Relaxed crystal structures

KO3 (P21), relaxed in r2SCAN:
{"group": "P2_1", "cell": {"a": 4.262, "b": 5.668, "c": 5.232, "beta": 98.45}, "sites": [["K", "2a", 0.0474, 0, 0.219], ["O", "2a", 0.1934, 0.4875, 0.3207], ["O", "2a", 0.4859, 0.191, 0.9016], ["O", "2a", 0.4955, 0.5408, 0.2936]]}

Ca(O2)2 (C2), relaxed in r2SCAN:
{"group": "C2", "cell": {"a": 6.356, "b": 6.603, "c": 3.894, "beta": 113.3}, "sites": [["Ca", "2a", 0, 0, 0], ["O", "4c", 0.2408, 0.0596, 0.6559], ["O", "4c", 0.2367, 0.2223, 0.8526]]}

Ca(O2)2 (P4/mmm), relaxed in r2SCAN:
{"group": "P4/mmm", "cell": {"a": 4.117, "c": 3.919}, "sites": [["Ca", "1a", 0, 0, 0], ["O", "4i", 0, 0.5, 0.3322]]}

CaO6 (Pmm2), relaxed in r2SCAN:
{"group": "Pmm2", "cell": {"a": 4.881, "b": 4.258, "c": 4.228}, "sites": [["Ca", "1a", 0, 0, 0], ["O", "2e", 0.2658, 0, 0.4985], ["O", "1c", 0.5, 0, 0.6607], ["O", "2f", 0.2701, 0.5, 0.996], ["O", "1d", 0.5, 0.5, 0.1693]]}

CaO6 (C2/m), relaxed in r2SCAN:
{"group": "C2/m", "cell": {"a": 6.047, "b": 5.712, "c": 5.831, "beta": 112.56}, "sites": [["Ca", "2a", 0, 0, 0], ["O", "8j", 0.7705, 0.1926, 0.2304], ["O", "4i", 0.6651, 0, 0.2733]]}
